Relaxed structures from a DFT study of interstitial Ti at the 30° Shockley partial in Si (Fd-3m)

They can include metastable forms and reference structures, such as a clean host or a free molecule. Learned potentials proposed many of the starting structures, and made any amorphous part.

The defect in the dipole's cell (Si576Ti, charge +2, net moment 2 μB), relaxed in r2SCAN:
577
Lattice="20.5541 -18.8822 0.9265 19.5229 18.8822 -0.7957 0 0 15.3992" pbc="T T T"
Si 11.997 9.025 -0.319
Si 27.569 9.829 -0.268
Si 16.502 5.889 -0.153
Si 25.384 6.677 -0.176
Si 25.364 9.026 -0.187
Si 14.236 9.807 -0.203
Si 14.265 12.174 -0.18
Si 16.551 3.533 -0.087
Si 23.222 3.532 -0.081
Si 23.175 5.888 -0.132
Si 18.726 6.669 -0.125
Si 18.709 9.025 -0.14
Si 20.932 9.809 -0.137
Si 20.942 12.165 -0.107
Si 16.505 12.952 -0.117
Si 23.161 12.951 -0.134
Si 23.195 15.307 -0.068
Si 21.016 2.745 -0.05
Si 16.563 15.311 -0.042
Si 18.804 16.107 -0.019
Si 12.381 -0.411 0.137
Si 18.911 -0.4 0.079
Si 25.603 -0.365 0.139
Si 14.553 0.39 0.065
Si 21.114 0.393 0.061
Si 12.423 -2.777 0.262
Si 25.752 -2.776 0.291
Si 28.103 -6.678 0.42
Si 10.29 -6.033 0.432
Si 10.284 -3.725 0.433
Si 30.335 -5.852 0.51
Si 30.349 -3.462 0.487
Si 8.05 -6.722 0.552
Si 5.878 -2.772 0.667
Si 32.617 -2.716 0.836
Si 5.952 -0.392 0.845
Si 3.787 0.409 0.937
Si 39.551 -0.408 1.063
Si 37.361 0.399 1.116
Si 4.064 2.762 1.16
Si 6.333 3.526 1.24
Si 32.827 -0.376 1.282
Si 6.378 5.89 1.316
Si 33.12 3.613 1.432
Si 33.137 5.952 1.478
Si 8.628 6.64 1.516
Si 28.706 6.725 1.607
Si 28.691 9.063 1.628
Si 10.88 9.832 1.58
Si 9.187 -0.623 1.713
Si 10.952 2.693 1.677
Si 30.913 2.877 1.656
Si 13.139 5.878 1.678
Si 26.509 5.911 1.738
Si 15.361 9.029 1.735
Si 24.255 9.803 1.748
Si 13.175 3.516 1.759
Si 26.552 3.559 1.803
Si 19.844 5.884 1.808
Si 15.369 6.667 1.756
Si 22.061 6.666 1.796
Si 22.041 9.02 1.784
Si 17.592 9.81 1.782
Si 17.61 12.169 1.811
Si 24.256 12.152 1.773
Si 19.839 12.954 1.827
Si 17.68 2.745 1.86
Si 24.349 2.78 1.852
Si 19.896 3.53 1.867
Si 19.889 15.311 1.899
Si 22.114 16.107 1.881
Si 15.597 -0.4 2.039
Si 22.25 -0.41 1.979
Si 28.854 -0.392 1.995
Si 11.248 0.367 2.034
Si 17.802 0.393 2.002
Si 24.438 0.431 2.013
Si 17.965 -16.115 2.093
Si 20.191 -15.32 2.075
Si 20.24 -12.963 2.148
Si 20.172 -3.539 2.11
Si 15.725 -2.753 2.125
Si 22.392 -2.759 2.123
Si 15.826 -12.155 2.202
Si 22.47 -12.182 2.164
Si 15.823 -9.806 2.226
Si 22.485 -9.823 2.195
Si 18.039 -9.026 2.19
Si 24.719 -9.049 2.243
Si 18.014 -6.674 2.176
Si 24.709 -6.687 2.224
Si 13.572 -5.903 2.239
Si 20.232 -5.893 2.168
Si 13.527 -3.551 2.189
Si 26.929 -3.545 2.236
Si 11.391 -9.06 2.346
Si 26.941 -5.907 2.305
Si 9.17 -2.883 2.324
Si 29.144 -2.717 2.332
Si 30.908 0.62 2.276
Si 29.206 -9.86 2.403
Si 11.376 -6.723 2.368
Si 31.461 -6.668 2.471
Si 6.944 -5.953 2.496
Si 6.961 -3.615 2.542
Si 33.708 -5.909 2.662
Si 33.756 -3.546 2.743
Si 7.256 0.365 2.694
Si 36.021 -2.774 2.817
Si 2.716 -0.406 2.856
Si 0.526 0.399 2.908
Si 36.294 -0.419 3.035
Si 34.132 0.386 3.13
Si 7.478 2.704 3.148
Si 34.204 2.766 3.306
Si 32.033 6.723 3.422
Si 9.749 3.43 3.533
Si 29.798 3.726 3.543
Si 9.756 5.821 3.475
Si 29.792 6.034 3.543
Si 11.998 9.025 3.534
Si 11.99 6.645 3.577
Si 14.235 9.81 3.649
Si 27.584 9.816 3.581
Si 14.319 2.737 3.726
Si 27.662 2.779 3.722
Si 16.496 5.884 3.698
Si 23.184 5.895 3.721
Si 18.722 6.668 3.725
Si 25.395 6.683 3.672
Si 18.709 9.025 3.709
Si 25.371 9.032 3.663
Si 20.932 9.81 3.711
Si 14.259 12.179 3.675
Si 20.947 12.167 3.74
Si 16.5 12.953 3.74
Si 23.169 12.953 3.714
Si 21.025 2.746 3.8
Si 16.544 3.527 3.765
Si 23.228 3.542 3.78
Si 16.553 15.312 3.818
Si 23.216 15.31 3.777
Si 18.791 16.106 3.838
Si 18.952 -0.397 3.918
Si 25.542 -0.408 3.932
Si 14.441 0.387 3.947
Si 21.154 0.394 3.906
Si 27.704 0.414 3.866
Si 21.275 -16.116 3.993
Si 16.887 -15.312 4.042
Si 23.518 -15.324 4.018
Si 16.847 -3.539 4.049
Si 19.055 -2.75 4.025
Si 12.228 -0.428 4.044
Si 16.919 -12.956 4.108
Si 23.575 -12.965 4.092
Si 19.139 -12.173 4.082
Si 19.145 -9.816 4.111
Si 21.369 -9.037 4.116
Si 21.348 -6.681 4.101
Si 16.903 -5.891 4.102
Si 23.574 -5.906 4.131
Si 23.524 -3.551 4.065
Si 12.416 -2.773 4.119
Si 25.743 -2.756 4.104
Si 25.818 -12.193 4.158
Si 12.511 -9.829 4.241
Si 25.845 -9.826 4.181
Si 14.716 -9.026 4.161
Si 14.693 -6.677 4.152
Si 28.086 -9.051 4.298
Si 28.101 -6.672 4.254
Si 10.246 -5.911 4.289
Si 10.225 -3.551 4.296
Si 30.361 -3.464 4.31
Si 8.047 -6.72 4.404
Si 30.337 -5.851 4.355
Si 5.919 -2.791 4.51
Si 6.132 -0.429 4.632
Si 32.641 -2.735 4.662
Si 3.924 0.391 4.741
Si 30.949 0.616 4.73
Si 32.997 -0.405 5.027
Si 39.495 -0.408 4.954
Si 37.304 0.398 5.018
Si 4.083 2.754 4.999
Si 6.347 3.516 5.073
Si 6.386 5.884 5.157
Si 33.14 3.619 5.251
Si 33.144 5.956 5.322
Si 30.94 2.871 5.371
Si 8.633 6.639 5.361
Si 10.878 9.836 5.43
Si 10.924 2.679 5.542
Si 13.129 5.868 5.533
Si 28.699 6.732 5.503
Si 28.69 9.068 5.502
Si 13.16 3.501 5.614
Si 26.544 3.557 5.64
Si 26.503 5.909 5.594
Si 15.363 6.66 5.607
Si 22.06 6.674 5.642
Si 15.359 9.023 5.584
Si 22.039 9.025 5.633
Si 17.592 9.805 5.631
Si 24.254 9.802 5.598
Si 24.252 12.15 5.627
Si 29.005 -0.36 5.706
Si 17.684 2.747 5.707
Si 24.349 2.753 5.706
Si 19.898 3.532 5.713
Si 19.846 5.886 5.656
Si 17.615 12.164 5.658
Si 19.843 12.952 5.674
Si 19.896 15.309 5.742
Si 22.124 16.107 5.721
Si 15.633 -0.4 5.845
Si 17.829 0.396 5.824
Si 24.435 0.398 5.829
Si 20.184 -15.319 5.933
Si 22.245 -0.407 5.856
Si 17.956 -16.116 5.952
Si 20.236 -12.962 6
Si 15.83 -12.152 6.047
Si 22.466 -12.177 6.017
Si 22.486 -9.818 6.044
Si 18.04 -9.025 6.04
Si 18.012 -6.673 6.03
Si 20.229 -5.894 6.018
Si 13.533 -3.554 6.037
Si 20.172 -3.541 5.962
Si 15.73 -2.753 5.965
Si 22.387 -2.758 5.967
Si 11.091 0.348 5.984
Si 15.824 -9.804 6.076
Si 24.721 -9.041 6.092
Si 24.716 -6.679 6.068
Si 13.577 -5.906 6.081
Si 26.951 -5.89 6.143
Si 26.927 -3.523 6.056
Si 29.16 -2.694 6.145
Si 29.207 -9.861 6.248
Si 11.391 -9.063 6.17
Si 11.38 -6.727 6.168
Si 31.454 -6.664 6.32
Si 9.144 -2.872 6.302
Si 6.938 -5.956 6.351
Si 6.944 -3.619 6.421
Si 33.698 -5.903 6.52
Si 33.741 -3.536 6.604
Si 7.091 0.393 6.647
Si 36.001 -2.766 6.677
Si 2.778 -0.406 6.654
Si 0.585 0.398 6.719
Si 36.163 -0.403 6.931
Si 9.142 -0.62 6.957
Si 33.959 0.424 7.034
Si 7.449 2.722 7.018
Si 34.164 2.785 7.161
Si 9.748 5.825 7.328
Si 32.035 6.723 7.268
Si 9.733 3.438 7.39
Si 29.853 3.561 7.367
Si 29.834 5.92 7.381
Si 11.986 6.647 7.428
Si 11.997 9.027 7.381
Si 27.569 9.831 7.431
Si 16.502 5.889 7.547
Si 25.385 6.678 7.521
Si 25.365 9.027 7.513
Si 14.236 9.807 7.497
Si 14.264 12.174 7.518
Si 27.854 0.427 7.634
Si 14.332 2.736 7.572
Si 27.667 2.773 7.554
Si 16.551 3.534 7.613
Si 23.22 3.547 7.612
Si 23.173 5.897 7.569
Si 18.726 6.67 7.575
Si 18.709 9.026 7.56
Si 20.932 9.81 7.564
Si 20.942 12.166 7.593
Si 16.505 12.952 7.584
Si 23.161 12.951 7.566
Si 23.195 15.307 7.632
Si 25.654 -0.409 7.701
Si 21.018 2.746 7.652
Si 16.563 15.31 7.658
Si 18.804 16.106 7.682
Si 21.29 -16.117 7.836
Si 12.381 -0.41 7.837
Si 18.914 -0.399 7.782
Si 14.554 0.39 7.766
Si 21.119 0.393 7.757
Si 16.866 -15.315 7.896
Si 23.531 -15.326 7.859
Si 23.581 -12.967 7.935
Si 19.133 -12.175 7.933
Si 21.351 -6.68 7.948
Si 16.836 -3.537 7.9
Si 23.528 -3.546 7.905
Si 19.043 -2.751 7.871
Si 25.752 -2.757 7.933
Si 16.91 -12.958 7.96
Si 25.824 -12.2 8.002
Si 19.145 -9.818 7.961
Si 25.846 -9.831 8.026
Si 14.71 -9.03 8.011
Si 21.369 -9.037 7.965
Si 14.682 -6.681 8.005
Si 16.893 -5.891 7.953
Si 23.578 -5.902 7.973
Si 12.423 -2.777 7.962
Si 12.496 -9.813 8.091
Si 28.086 -9.052 8.144
Si 28.096 -6.672 8.093
Si 10.29 -6.032 8.132
Si 10.285 -3.724 8.132
Si 30.339 -3.451 8.148
Si 30.328 -5.842 8.204
Si 8.05 -6.72 8.252
Si 5.878 -2.772 8.367
Si 32.608 -2.721 8.527
Si 5.952 -0.392 8.545
Si 3.787 0.408 8.638
Si 39.553 -0.409 8.766
Si 37.363 0.398 8.817
Si 4.064 2.762 8.859
Si 6.333 3.526 8.94
Si 32.835 -0.38 8.965
Si 6.378 5.891 9.015
Si 33.122 3.614 9.127
Si 33.136 5.953 9.175
Si 8.628 6.64 9.215
Si 30.908 2.891 9.335
Si 28.704 6.729 9.303
Si 28.691 9.066 9.328
Si 10.878 9.837 9.279
Si 9.187 -0.623 9.413
Si 10.951 2.693 9.377
Si 13.139 5.878 9.378
Si 26.51 5.91 9.436
Si 15.361 9.029 9.435
Si 24.256 9.803 9.448
Si 24.351 2.786 9.541
Si 13.175 3.516 9.459
Si 26.555 3.556 9.48
Si 19.844 5.885 9.509
Si 15.369 6.667 9.456
Si 22.059 6.67 9.497
Si 22.04 9.022 9.485
Si 17.592 9.81 9.482
Si 17.61 12.169 9.511
Si 24.256 12.152 9.473
Si 19.839 12.954 9.527
Si 28.835 -0.39 9.641
Si 24.46 0.436 9.55
Si 17.68 2.745 9.561
Si 19.896 3.531 9.565
Si 19.889 15.311 9.599
Si 22.114 16.107 9.581
Si 15.598 -0.4 9.74
Si 22.267 -0.405 9.68
Si 11.248 0.367 9.733
Si 17.803 0.394 9.702
Si 17.966 -16.115 9.792
Si 20.192 -15.32 9.775
Si 20.24 -12.964 9.847
Si 20.165 -3.538 9.805
Si 15.725 -2.753 9.824
Si 22.382 -2.758 9.799
Si 15.825 -12.154 9.9
Si 22.47 -12.183 9.863
Si 15.822 -9.806 9.925
Si 22.485 -9.824 9.892
Si 24.718 -9.05 9.938
Si 18.039 -9.026 9.888
Si 18.013 -6.674 9.875
Si 24.705 -6.689 9.912
Si 13.572 -5.903 9.939
Si 20.23 -5.893 9.863
Si 13.527 -3.551 9.888
Si 26.92 -3.549 9.882
Si 30.897 0.625 9.904
Si 11.391 -9.06 10.044
Si 26.939 -5.911 9.986
Si 9.171 -2.882 10.024
Si 29.134 -2.711 10.004
Si 29.206 -9.86 10.095
Si 11.377 -6.722 10.068
Si 31.457 -6.661 10.162
Si 6.944 -5.953 10.197
Si 6.962 -3.615 10.243
Si 33.706 -5.909 10.361
Si 33.749 -3.545 10.435
Si 7.257 0.365 10.393
Si 36.016 -2.774 10.517
Si 2.717 -0.407 10.557
Si 0.526 0.399 10.609
Si 36.291 -0.42 10.735
Si 34.125 0.387 10.822
Si 7.479 2.704 10.848
Si 34.202 2.768 11.002
Si 32.03 6.719 11.119
Si 9.749 3.43 11.233
Si 29.793 3.724 11.231
Si 9.756 5.821 11.174
Si 29.786 6.034 11.238
Si 11.997 9.026 11.231
Si 11.99 6.646 11.276
Si 14.234 9.811 11.348
Si 27.585 9.815 11.282
Si 14.318 2.736 11.425
Si 27.645 2.782 11.42
Si 16.496 5.884 11.398
Si 23.185 5.893 11.419
Si 18.721 6.668 11.425
Si 25.395 6.681 11.369
Si 18.709 9.025 11.409
Si 25.371 9.031 11.362
Si 20.932 9.81 11.413
Si 14.258 12.18 11.374
Si 20.948 12.167 11.44
Si 16.499 12.954 11.439
Si 23.169 12.953 11.413
Si 25.455 -0.397 11.518
Si 27.718 0.415 11.54
Si 21.025 2.747 11.5
Si 16.543 3.527 11.464
Si 23.229 3.538 11.469
Si 16.55 15.313 11.517
Si 23.217 15.31 11.477
Si 18.789 16.107 11.538
Si 18.956 -0.397 11.619
Si 14.44 0.387 11.646
Si 21.161 0.395 11.6
Si 21.276 -16.116 11.693
Si 16.887 -15.313 11.74
Si 23.519 -15.324 11.718
Si 16.845 -3.54 11.749
Si 25.69 -2.785 11.717
Si 19.053 -2.75 11.723
Si 12.227 -0.428 11.744
Si 16.918 -12.956 11.807
Si 23.575 -12.965 11.792
Si 19.138 -12.174 11.781
Si 19.142 -9.818 11.81
Si 21.367 -9.04 11.813
Si 21.34 -6.685 11.798
Si 16.903 -5.892 11.801
Si 23.567 -5.915 11.819
Si 23.478 -3.56 11.755
Si 12.416 -2.773 11.819
Si 25.819 -12.194 11.857
Si 12.509 -9.831 11.94
Si 25.843 -9.827 11.877
Si 14.715 -9.028 11.86
Si 14.692 -6.679 11.852
Si 28.109 -6.679 11.925
Si 28.087 -9.059 11.994
Si 10.246 -5.912 11.989
Si 10.225 -3.551 11.996
Si 30.352 -3.452 11.99
Si 8.047 -6.721 12.104
Si 30.339 -5.845 12.054
Si 5.919 -2.791 12.21
Si 6.133 -0.43 12.332
Si 30.988 0.66 12.337
Si 32.639 -2.738 12.362
Si 3.925 0.391 12.441
Si 33 -0.411 12.726
Si 39.492 -0.408 12.654
Si 37.298 0.398 12.719
Si 4.084 2.754 12.699
Si 6.347 3.516 12.773
Si 33.143 3.621 12.949
Si 6.387 5.884 12.856
Si 33.142 5.958 13.021
Si 30.934 2.889 13.067
Si 8.633 6.638 13.06
Si 10.879 9.835 13.129
Si 10.924 2.679 13.242
Si 13.129 5.867 13.231
Si 28.702 6.728 13.204
Si 28.69 9.065 13.202
Si 13.159 3.5 13.313
Si 26.545 3.561 13.344
Si 26.503 5.914 13.294
Si 15.363 6.66 13.306
Si 22.061 6.669 13.342
Si 15.359 9.023 13.283
Si 22.039 9.021 13.333
Si 17.592 9.805 13.33
Si 24.254 9.801 13.297
Si 24.252 12.149 13.327
Si 17.683 2.746 13.406
Si 24.354 2.759 13.398
Si 19.897 3.532 13.412
Si 19.846 5.886 13.355
Si 17.615 12.164 13.358
Si 19.843 12.952 13.373
Si 19.896 15.31 13.441
Si 22.124 16.108 13.42
Ti 26.785 -1.159 13.544
Si 15.632 -0.4 13.543
Si 29.154 -0.32 13.476
Si 17.828 0.395 13.522
Si 24.427 0.403 13.513
Si 20.184 -15.319 13.632
Si 22.239 -0.415 13.559
Si 17.955 -16.115 13.652
Si 20.235 -12.962 13.7
Si 15.83 -12.151 13.746
Si 22.466 -12.179 13.717
Si 22.482 -9.82 13.744
Si 18.04 -9.026 13.74
Si 18.011 -6.674 13.73
Si 20.229 -5.895 13.719
Si 13.533 -3.555 13.737
Si 20.163 -3.542 13.663
Si 15.73 -2.753 13.666
Si 22.379 -2.762 13.672
Si 11.091 0.348 13.684
Si 15.823 -9.803 13.776
Si 24.719 -9.05 13.792
Si 24.691 -6.685 13.767
Si 26.952 -5.974 13.838
Si 13.577 -5.907 13.781
Si 26.932 -3.622 13.783
Si 29.208 -9.861 13.948
Si 11.391 -9.064 13.87
Si 11.38 -6.728 13.868
Si 29.21 -2.699 13.877
Si 31.455 -6.663 14.019
Si 9.145 -2.872 14.002
Si 6.938 -5.956 14.051
Si 6.944 -3.62 14.121
Si 33.699 -5.903 14.22
Si 33.738 -3.535 14.307
Si 7.091 0.393 14.347
Si 35.999 -2.765 14.377
Si 2.778 -0.405 14.352
Si 0.585 0.398 14.418
Si 36.153 -0.401 14.63
Si 9.142 -0.62 14.657
Si 33.945 0.427 14.743
Si 7.449 2.722 14.718
Si 34.159 2.787 14.864
Si 9.749 5.826 15.028
Si 32.037 6.722 14.97
Si 9.734 3.438 15.089
Si 29.862 3.553 15.084
Si 29.837 5.916 15.084
Si 11.986 6.646 15.126
Si 14.332 2.736 15.271
Si 27.663 2.795 15.267
Si 27.934 0.463 15.397
Si 21.289 -16.116 15.536
Si 16.864 -15.315 15.596
Si 23.53 -15.326 15.558
Si 23.581 -12.967 15.636
Si 19.133 -12.174 15.633
Si 16.837 -3.538 15.601
Si 23.517 -3.541 15.611
Si 19.044 -2.751 15.577
Si 16.91 -12.957 15.66
Si 25.824 -12.201 15.702
Si 19.145 -9.816 15.661
Si 25.845 -9.832 15.729
Si 14.71 -9.03 15.712
Si 21.371 -9.035 15.667
Si 14.682 -6.681 15.705
Si 21.351 -6.677 15.65
Si 16.893 -5.891 15.654
Si 23.581 -5.901 15.684
Si 12.496 -9.814 15.791
Si 28.086 -9.06 15.846
